Relaxed structures: VMo11

Films of VMo11 with (001) faces were cut to different thicknesses. Each has the bulk's composition, and bare surfaces. Indices refer to the conventional cell of the ordered crystal (Immm). On the cubic axes of the simpler crystal in which V and Mo aren't told apart, (001) is of the type {110}. The in-plane lattice was held at the bulk's, and all atoms relaxed.

VMo11 (Immm), relaxed in PBEsol:
{"group": "Immm", "cell": {"a": 4.408, "b": 6.226, "c": 13.226}, "sites": [["Mo", "2d", 0, 0.5, 0], ["Mo", "4h", 0, 0.2524, 0.5], ["Mo", "4i", 0, 0, 0.3335], ["Mo", "4j", 0, 0.5, 0.3343], ["Mo", "8l", 0, 0.2487, 0.1658], ["V", "2a", 0, 0, 0]]}

VMo11 (Immm), relaxed in r2SCAN+D3(BJ):
{"group": "Immm", "cell": {"a": 4.417, "b": 6.242, "c": 13.256}, "sites": [["Mo", "2d", 0, 0.5, 0], ["Mo", "4h", 0, 0.2523, 0.5], ["Mo", "4i", 0, 0, 0.3334], ["Mo", "4j", 0, 0.5, 0.3344], ["Mo", "8l", 0, 0.2488, 0.1658], ["V", "2a", 0, 0, 0]]}

The (001) surface of VMo11 (Immm), 6.6 Å film, relaxed in r2SCAN:
12
Lattice="6.2706 0 0 0 4.4365 0 0 0 17.405" pbc="T T F"
Mo 0 0 6.557
Mo 3.135 0 6.58
Mo 1.584 2.218 6.577
Mo 4.686 2.218 6.577
Mo 1.577 0 8.703
Mo 4.693 0 8.703
Mo 0 2.218 8.703
V 3.135 2.218 8.703
Mo 0 0 10.848
Mo 3.135 0 10.825
Mo 1.584 2.218 10.828
Mo 4.686 2.218 10.828

The (001) surface of VMo11 (Immm), 6.6 Å film, relaxed in PBEsol:
12
Lattice="6.2264 0 0 0 4.4077 0 0 0 17.405" pbc="T T F"
Mo 0 0 6.571
Mo 3.113 0 6.592
Mo 1.573 2.204 6.592
Mo 4.654 2.204 6.592
Mo 1.569 0 8.703
Mo 4.658 0 8.703
Mo 0 2.204 8.703
V 3.113 2.204 8.703
Mo 0 0 10.834
Mo 3.113 0 10.813
Mo 1.573 2.204 10.813
Mo 4.654 2.204 10.813

The (001) surface of VMo11 (Immm), 13.2 Å film, relaxed in r2SCAN:
24
Lattice="6.2706 0 0 0 4.4365 0 0 0 24.018" pbc="T T F"
Mo 0 0 6.547
Mo 3.135 0 6.569
Mo 1.582 2.218 6.568
Mo 4.688 2.218 6.568
Mo 1.579 0 8.665
Mo 4.692 0 8.665
Mo 0 2.218 8.668
V 3.135 2.218 8.662
Mo 0 0 10.898
Mo 3.135 0 10.882
Mo 1.577 2.218 10.886
Mo 4.693 2.218 10.886
Mo 1.558 0 13.132
Mo 4.713 0 13.132
Mo 0 2.218 13.136
Mo 3.135 2.218 13.12
Mo 3.135 0 15.35
V 0 0 15.356
Mo 1.557 2.218 15.353
Mo 4.714 2.218 15.353
Mo 0 2.218 17.449
Mo 1.553 0 17.45
Mo 4.717 0 17.45
Mo 3.135 2.218 17.471

The (001) surface of VMo11 (Immm), 13.2 Å film, relaxed in PBEsol:
24
Lattice="6.2264 0 0 0 4.4077 0 0 0 24.018" pbc="T T F"
Mo 0 0 6.588
Mo 3.113 0 6.604
Mo 1.573 2.204 6.605
Mo 4.653 2.204 6.605
Mo 1.569 0 8.691
Mo 4.658 0 8.691
Mo 0 2.204 8.694
V 3.113 2.204 8.687
Mo 0 0 10.904
Mo 3.113 0 10.891
Mo 1.567 2.204 10.893
Mo 4.66 2.204 10.893
Mo 1.546 0 13.125
Mo 4.68 0 13.125
Mo 0 2.204 13.127
Mo 3.113 2.204 13.114
V 0 0 15.331
Mo 3.113 0 15.324
Mo 1.544 2.204 15.327
Mo 4.682 2.204 15.327
Mo 1.54 0 17.413
Mo 4.687 0 17.413
Mo 0 2.204 17.414
Mo 3.113 2.204 17.43

The (001) surface of VMo11 (Immm), 19.8 Å film, relaxed in r2SCAN:
36
Lattice="6.2706 0 0 0 4.4365 0 0 0 30.631" pbc="T T F"
Mo 0 0 6.519
Mo 3.135 0 6.543
Mo 1.58 2.218 6.537
Mo 4.691 2.218 6.537
Mo 1.58 0 8.642
Mo 4.691 0 8.642
Mo 0 2.218 8.644
V 3.135 2.218 8.645
Mo 0 0 10.874
Mo 3.135 0 10.861
Mo 1.577 2.218 10.862
Mo 4.694 2.218 10.862
Mo 1.559 0 13.107
Mo 4.711 0 13.107
Mo 0 2.218 13.114
Mo 3.135 2.218 13.096
V 0 0 15.315
Mo 3.135 0 15.315
Mo 1.555 2.218 15.315
Mo 4.716 2.218 15.315
Mo 1.559 0 17.524
Mo 4.711 0 17.524
Mo 0 2.218 17.517
Mo 3.135 2.218 17.535
Mo 0 0 19.757
Mo 3.135 0 19.77
Mo 1.577 2.218 19.769
Mo 4.694 2.218 19.769
Mo 1.58 0 21.989
Mo 4.691 0 21.989
Mo 0 2.218 21.987
V 3.135 2.218 21.986
Mo 0 0 24.112
Mo 3.135 0 24.088
Mo 1.58 2.218 24.094
Mo 4.691 2.218 24.094

The (001) surface of VMo11 (Immm), 19.8 Å film, relaxed in PBEsol:
36
Lattice="6.2264 0 0 0 4.4077 0 0 0 30.631" pbc="T T F"
Mo 0 0 6.579
Mo 3.113 0 6.6
Mo 1.57 2.204 6.597
Mo 4.657 2.204 6.597
Mo 1.57 0 8.691
Mo 4.656 0 8.691
Mo 0 2.204 8.692
V 3.113 2.204 8.692
Mo 0 0 10.904
Mo 3.113 0 10.895
Mo 1.566 2.204 10.892
Mo 4.66 2.204 10.892
Mo 1.548 0 13.124
Mo 4.679 0 13.124
Mo 0 2.204 13.127
Mo 3.113 2.204 13.114
V 0 0 15.315
Mo 3.113 0 15.315
Mo 1.542 2.204 15.315
Mo 4.684 2.204 15.315
Mo 1.548 0 17.507
Mo 4.679 0 17.507
Mo 0 2.204 17.504
Mo 3.113 2.204 17.517
Mo 0 0 19.727
Mo 3.113 0 19.736
Mo 1.566 2.204 19.739
Mo 4.66 2.204 19.739
Mo 1.57 0 21.94
Mo 4.656 0 21.94
Mo 0 2.204 21.938
V 3.113 2.204 21.939
Mo 3.113 0 24.031
Mo 1.57 2.204 24.034
Mo 4.657 2.204 24.034
Mo 0 0 24.052

The (001) surface of VMo11 (Immm), 19.8 Å film, relaxed in r2SCAN+D3(BJ):
36
Lattice="6.2422 0 0 0 4.4174 0 0 0 30.631" pbc="T T F"
Mo 0 0 6.537
Mo 3.121 0 6.563
Mo 1.572 2.209 6.558
Mo 4.67 2.209 6.558
Mo 1.574 0 8.668
Mo 4.669 0 8.668
Mo 0 2.209 8.669
V 3.121 2.209 8.671
Mo 0 0 10.891
Mo 3.121 0 10.879
Mo 1.57 2.209 10.879
Mo 4.673 2.209 10.879
Mo 1.552 0 13.117
Mo 4.69 0 13.117
Mo 0 2.209 13.122
Mo 3.121 2.209 13.106
V 0 0 15.315
Mo 3.121 0 15.315
Mo 1.547 2.209 15.315
Mo 4.695 2.209 15.315
Mo 1.552 0 17.514
Mo 4.69 0 17.514
Mo 0 2.209 17.509
Mo 3.121 2.209 17.525
Mo 0 0 19.74
Mo 3.121 0 19.752
Mo 1.57 2.209 19.752
Mo 4.673 2.209 19.752
Mo 1.574 0 21.963
Mo 4.669 0 21.963
Mo 0 2.209 21.962
V 3.121 2.209 21.96
Mo 0 0 24.094
Mo 3.121 0 24.068
Mo 1.572 2.209 24.073
Mo 4.67 2.209 24.073
